Relaxed structures: R-3m RbErS2(10-11) on P63mc AlN(10-10)

2 cells of RbErS2(10-11) on 4 of AlN(10-10), with [01-1-1] along [2-42-3]; the film is strained by +1.9% and −1.7% in the plane and −0.5% along its normal. The learned potential PET-MAD placed the film on the substrate, for up to three pairs of terminations. DFT then relaxed up to 6 Å on each side of the interface, with the rest of the substrate held and the rest of the film rigid, and the same atoms of each slab alone.

The interface (56 Al, 12 Er, 56 N, 12 Rb and 24 S atoms), relaxed in r2SCAN+rVV10:
160
Lattice="6.2031 4.9718 0 -6.2031 4.9718 0 0 0 53.76" pbc="T T F"
N -3.103 3.088 7.349
N -0.002 3.088 7.349
N 3.1 3.088 7.349
N -0.002 8.06 7.349
Al -3.104 4.838 7.545
Al -0.003 4.838 7.545
Al 3.099 4.838 7.545
Al -0.003 9.81 7.545
Al -1.552 2.504 8.115
Al 1.55 2.504 8.115
Al -1.552 7.476 8.115
Al 1.55 7.476 8.115
N -4.655 5.576 8.178
N -1.553 5.576 8.178
N 1.548 5.576 8.178
N 4.65 5.576 8.178
N -1.552 3.065 9.988
N 1.55 3.065 9.988
Al -4.654 4.949 10.024
Al -1.552 4.949 10.024
Al 1.55 4.949 10.024
Al 4.651 4.949 10.024
N -1.552 8.037 9.988
N 1.55 8.037 9.988
N -0.002 0.586 10.874
Al -3.103 2.49 10.87
Al -0.001 2.49 10.87
Al 3.1 2.489 10.87
N -3.103 5.558 10.874
N -0.002 5.558 10.874
N 3.1 5.558 10.874
Al -0.001 7.461 10.87
N -3.102 3.066 12.669
N 0 3.066 12.669
N 3.102 3.066 12.669
Al -3.102 4.963 12.669
Al 0 4.963 12.669
Al 3.102 4.963 12.669
N 0 8.038 12.669
Al 0 9.935 12.669
Al -1.551 2.478 13.564
Al 1.551 2.478 13.564
N -4.652 5.552 13.564
N -1.551 5.552 13.564
N 1.551 5.552 13.564
N 4.652 5.552 13.564
Al -1.551 7.449 13.564
Al 1.551 7.449 13.564
N -1.551 3.066 15.355
N 1.551 3.066 15.355
Al -4.652 4.963 15.355
Al -1.551 4.963 15.355
Al 1.551 4.963 15.355
Al 4.652 4.963 15.355
N -1.551 8.038 15.355
N 1.551 8.038 15.355
N 0 0.58 16.25
Al 0 2.478 16.25
N -3.102 5.552 16.25
N 0 5.552 16.25
N 3.102 5.552 16.25
Al -3.102 7.449 16.25
Al 0 7.449 16.25
Al 3.102 7.449 16.25
N -3.102 3.066 18.041
N 0 3.066 18.041
N 3.102 3.066 18.041
Al -3.102 4.963 18.041
Al 0 4.963 18.041
Al 3.102 4.963 18.041
N 0 8.038 18.041
Al 0 9.935 18.041
Al -1.551 2.478 18.936
Al 1.551 2.478 18.936
N -4.652 5.552 18.936
N -1.551 5.552 18.936
N 1.551 5.552 18.936
N 4.652 5.552 18.936
Al -1.551 7.449 18.936
Al 1.551 7.449 18.936
N -1.555 3.072 20.716
N 1.567 3.077 20.718
Al -4.646 4.973 20.742
Al -1.558 4.983 20.744
Al 1.542 4.979 20.725
Al 4.667 4.965 20.736
N -1.546 8.043 20.748
N 1.53 8.05 20.731
N 0.019 0.565 21.649
Al 0.018 2.46 21.556
Al 3.107 2.491 21.642
N -0.01 5.586 21.607
N 3.105 5.556 21.583
Al 3.078 7.448 21.572
N -3.108 5.573 21.655
Al -0.007 7.473 21.672
N 0.01 3.115 23.305
N -3.127 3.13 23.354
Al 0.047 5.005 23.406
Al 3.107 4.995 23.4
Al 0.005 0.029 23.53
N 3.117 3.075 23.468
Al -3.142 5.013 23.484
N -0.021 8.056 23.556
Al -1.547 2.417 23.954
Al 1.498 2.54 24.249
N 1.573 5.622 24.206
N 4.64 5.637 24.218
N -1.52 5.438 24.334
Al 1.603 7.42 24.267
N -4.662 5.656 24.435
Al -1.585 7.337 24.384
S 0.768 3.272 26.363
Er -1.394 4.751 26.454
Rb 3.225 5.288 26.487
S -3.647 3.333 26.564
S -2.055 7.256 26.675
Er -4.732 5.797 26.847
S 5.635 5.315 28.356
Rb 0.173 7.308 28.892
Rb 2.676 4.348 29.341
S -0.542 4.081 29.622
S -3.59 6.275 29.562
Er 0.109 1.514 30.55
Er -2.877 4.107 30.837
S 3.788 6.459 31.622
S 0.686 8.945 31.622
Rb 3.864 3.241 32.406
Rb 0.762 5.727 32.406
S 0.838 2.513 33.189
S -2.264 4.999 33.189
Er -1.723 2.413 34.109
Er -4.824 4.899 34.109
S 5.024 4.796 35.029
S 1.923 7.282 35.029
Rb 1.999 4.065 35.813
Rb -1.103 6.551 35.813
S -1.027 3.337 36.596
S -4.128 5.822 36.596
Er -0.486 0.751 37.516
Er -3.588 3.237 37.516
S 3.159 5.619 38.437
S 0.058 8.105 38.437
Rb 0.134 4.888 39.22
Rb -2.968 7.374 39.22
S 0.21 1.674 40.003
S -2.892 4.16 40.003
Er 3.832 6.582 40.943
Er 0.746 9.081 40.951
S 4.33 3.988 41.789
S 1.214 6.495 41.803
Rb 1.248 3.215 42.798
Rb -1.767 5.634 42.876
S -1.779 2.406 43.509
S -4.829 4.935 43.577
Er 4.892 4.766 44.247
Er 1.78 7.208 44.291
S 2.481 4.887 45.349
S -0.619 7.452 45.402
Rb -3.573 6.886 46.41

The strained slab of R-3m RbErS2(10-11) alone (12 Er, 12 Rb and 24 S atoms), relaxed in r2SCAN+rVV10:
48
Lattice="6.2031 4.9718 0 -6.2031 4.9718 0 0 0 34.56" pbc="T T F"
Rb 4.446 4.078 6.744
S 1.496 3.494 7.785
S -1.61 6.049 7.822
Er -0.885 3.76 8.897
Er -3.993 6.206 8.933
S -0.456 1.082 9.585
S -3.509 3.608 9.646
Rb 2.676 5.348 10.253
Rb -0.341 7.763 10.32
S -0.314 4.471 11.333
S -3.43 6.978 11.346
Er 0.17 1.906 12.181
Er -2.919 4.402 12.185
S 3.817 6.835 13.088
S 0.715 9.321 13.088
Rb 3.893 3.618 13.872
Rb 0.792 6.104 13.872
S 0.867 2.89 14.655
S -2.234 5.375 14.655
Er -1.693 2.79 15.575
Er -4.795 5.276 15.575
S 5.054 5.172 16.495
S 1.952 7.658 16.495
Rb 2.028 4.441 17.279
Rb -1.073 6.927 17.279
S -0.998 3.713 18.062
S -4.099 6.199 18.062
Er -0.457 1.127 18.982
Er -3.558 3.613 18.982
S 3.189 5.996 19.903
S 0.087 8.482 19.903
Rb 3.265 2.778 20.686
Rb 0.163 5.264 20.686
S 0.239 2.05 21.469
S -2.863 4.536 21.469
Er -2.342 1.987 22.409
Er -5.428 4.485 22.417
S 4.359 4.364 23.255
S 1.243 6.871 23.268
Rb 1.277 3.591 24.264
Rb -1.738 6.01 24.342
S -1.75 2.783 24.975
S -4.8 5.311 25.043
Er 4.922 5.142 25.713
Er 1.809 7.585 25.757
S 2.51 5.263 26.815
S -0.589 7.829 26.868
Rb 2.659 2.291 27.876
